Relaxed crystal structures

GaO(OH) (Pmn21), relaxed in r2SCAN:
{"group": "Pmn2_1", "cell": {"a": 2.958, "b": 4.346, "c": 4.905}, "sites": [["Ga", "2a", 0, 0.7783, 0], ["O", "2a", 0, 0.9932, 0.3473], ["O", "2a", 0, 0.5017, 0.6419], ["H", "2a", 0, 0.6883, 0.5184]]}

KH2AsO4 (Fdd2), relaxed in r2SCAN:
{"group": "Fdd2", "cell": {"a": 10.758, "b": 10.9, "c": 7.123}, "sites": [["K", "8a", 0, 0, 0.52], ["As", "8a", 0, 0, 0.0002], ["O", "16b", 0.1213, -0.038, 0.15], ["O", "16b", 0.0384, 0.1238, -0.1227], ["H", "16b", 0.1884, 0.0292, 0.1413]]}

Li2VO3(OH) (Pmn21), relaxed in r2SCAN:
{"group": "Pmn2_1", "cell": {"a": 6.439, "b": 5.273, "c": 5.084}, "sites": [["V", "2a", 0, 0.8357, 0], ["Li", "4b", 0.2467, 0.3383, 0.0076], ["O", "4b", 0.2138, 0.6855, 0.8918], ["O", "2a", 0, 0.1406, 0.9137], ["O", "2a", 0, 0.831, 0.3676], ["H", "2a", 0, 0.0055, 0.431]]}

KNbO2(OH)2 (Ama2), relaxed in r2SCAN:
{"group": "Ama2", "cell": {"a": 5.952, "b": 14.612, "c": 4.02}, "sites": [["K", "4b", 0.25, 0.1122, 0], ["Nb", "4b", 0.25, 0.4104, 0.0155], ["O", "4a", 0, 0, 0.4687], ["O", "4b", 0.25, 0.4088, 0.4702], ["O", "8c", 0.0179, 0.31, 0.9693], ["H", "8c", 0.0027, 0.2646, 0.1506]]}

KTaO2(OH)2 (Ama2), relaxed in r2SCAN:
{"group": "Ama2", "cell": {"a": 5.959, "b": 14.683, "c": 3.965}, "sites": [["K", "4b", 0.25, 0.111, 0], ["Ta", "4b", 0.25, 0.4108, -0.0189], ["O", "4a", 0, 0, 0.5073], ["O", "4b", 0.25, 0.4104, 0.505], ["O", "8c", 0.0192, 0.311, 1.0023], ["H", "8c", 0.0105, 0.2661, 0.1872]]}

RbTaO2(OH)2 (Ama2), relaxed in r2SCAN:
{"group": "Ama2", "cell": {"a": 6.099, "b": 14.755, "c": 4.008}, "sites": [["Rb", "4b", 0.25, 0.1135, 0], ["Ta", "4b", 0.25, 0.4123, 0.9767], ["O", "4a", 0, 0, 0.5079], ["O", "4b", 0.25, 0.4118, 0.5089], ["O", "8c", 0.0284, 0.3113, 0.0036], ["H", "8c", 0.0193, 0.2679, 0.189]]}

CsTaO2(OH)2 (Ama2), relaxed in r2SCAN:
{"group": "Ama2", "cell": {"a": 6.327, "b": 15.172, "c": 4.085}, "sites": [["Cs", "4b", 0.25, 0.1171, 0], ["Ta", "4b", 0.25, 0.417, 0.0302], ["O", "4a", 0, 0, 0.4917], ["O", "4b", 0.25, 0.4162, 0.483], ["O", "8c", 0.0418, 0.3166, 0.9927], ["H", "8c", 0.0434, 0.275, 0.8122]]}

RbTaO2(OH)2 (P31m), relaxed in r2SCAN:
{"group": "P31m", "cell": {"a": 9.208, "c": 3.993}, "sites": [["Rb", "3c", 0.5862, 0, 0.49], ["Ta", "3c", 0.2319, 0, 0.9629], ["O", "3c", 0.8189, 0, -0.0032], ["O", "3c", 0.2379, 0, 0.4965], ["O", "6d", 0.4844, 0.167, -0.0005], ["H", "6d", 0.5306, 0.2877, -0.0027]]}

RbTaO2(OH)2 (P31m), relaxed in PBE0:
{"group": "P31m", "cell": {"a": 9.234, "c": 4.003}, "sites": [["Rb", "3c", 0.5845, 0, 0.49], ["Ta", "3c", 0.2309, 0, 0.9605], ["O", "3c", 0.8197, 0, 0.9979], ["O", "3c", 0.2374, 0, 0.4992], ["O", "6d", 0.4826, 0.1659, 1.001], ["H", "6d", 0.529, 0.2858, 0.9982]]}

CsTaO2(OH)2 (P31m), relaxed in r2SCAN:
{"group": "P31m", "cell": {"a": 9.429, "c": 4.084}, "sites": [["Cs", "3c", 0.5874, 0, 0.49], ["Ta", "3c", 0.2276, 0, 0.9536], ["O", "3c", 0.8285, 0, -0.0019], ["O", "3c", 0.2349, 0, 0.5037], ["O", "6d", 0.4738, 0.1663, 0.0025], ["H", "6d", 0.5249, 0.2842, -0.0023]]}

KTaO2(OH)2 (P31m), relaxed in r2SCAN:
{"group": "P31m", "cell": {"a": 9.072, "c": 3.943}, "sites": [["K", "3c", 0.5815, 0, 0.49], ["Ta", "3c", 0.2333, 0, 0.9713], ["O", "3c", 0.8091, 0, 0.9957], ["O", "3c", 0.2365, 0, 0.4935], ["O", "6d", 0.4903, 0.164, 0.9971], ["H", "6d", 0.5312, 0.286, 0.9959]]}

ScO(OH) (Pmn21), relaxed in r2SCAN:
{"group": "Pmn2_1", "cell": {"a": 3.194, "b": 4.618, "c": 5.142}, "sites": [["Sc", "2a", 0, 0.782, 0], ["O", "2a", 0, 0.9911, 0.3494], ["O", "2a", 0, 0.5066, 0.6422], ["H", "2a", 0, 0.6774, 0.5245]]}

RbTaO2(OH)2 (P31m), relaxed in PBEsol:
{"group": "P31m", "cell": {"a": 9.112, "c": 3.986}, "sites": [["Rb", "3c", 0.5877, 0, 0.49], ["Ta", "3c", 0.235, 0, 0.9659], ["O", "3c", 0.818, 0, 0.9962], ["O", "3c", 0.2412, 0, 0.4948], ["O", "6d", 0.4893, 0.1701, 0.9986], ["H", "6d", 0.5362, 0.2948, 0.9973]]}

RbTaO2(OH)2 (Ama2), relaxed in r2SCAN:
{"group": "Ama2", "cell": {"a": 7.745, "b": 14.125, "c": 3.981}, "sites": [["Rb", "4b", 0.25, 0.1769, 0.5], ["Ta", "4a", 0, 0, 0.9762], ["O", "4a", 0, 0, 0.5121], ["O", "4b", 0.25, 1.0236, 0.0094], ["O", "8c", -0.0382, 0.1415, 0.0424], ["H", "8c", -0.0984, 0.1472, 0.2531]]}

RbTaO2(OH)2 (Pnma), relaxed in r2SCAN:
{"group": "Pnma", "cell": {"a": 14.758, "b": 6.099, "c": 4.007}, "sites": [["Rb", "4c", 0.1137, 0.25, 1.0021], ["Ta", "4c", 0.4123, 0.25, 0.9705], ["O", "4b", 0, 0, 0.5], ["O", "4c", 0.4117, 0.25, 0.5023], ["O", "8d", 0.3114, 0.0283, 0.9989], ["H", "8d", 0.2682, 0.0192, 0.1849]]}

RbTaO2(OH)2 (Pmn21), relaxed in r2SCAN:
{"group": "Pmn2_1", "cell": {"a": 15.946, "b": 3.995, "c": 9.208}, "sites": [["Rb", "2a", 0, 0.5064, 0.5862], ["Rb", "4b", 0.2931, 0.5063, 0.7069], ["Ta", "2a", 0, 0.9761, 0.2319], ["Ta", "4b", 0.116, 0.9776, 0.884], ["O", "2a", 0, 1.0123, 0.8188], ["O", "4b", 0.0905, 1.0098, 0.0905], ["O", "2a", 0, 0.5104, 0.2381], ["O", "4b", 0.119, 0.5117, 0.881], ["O", "4b", 0.0836, 0.0159, 0.4008], ["O", "4b", 0.1587, 0.0154, 0.6743], ["O", "4b", 0.2422, 0.0173, 0.9249], ["H", "4b", 0.1438, 0.9966, 0.3868], ["H", "4b", 0.1215, 1.0173, 0.5908], ["H", "4b", 0.2653, 1.0007, 0.0223]]}
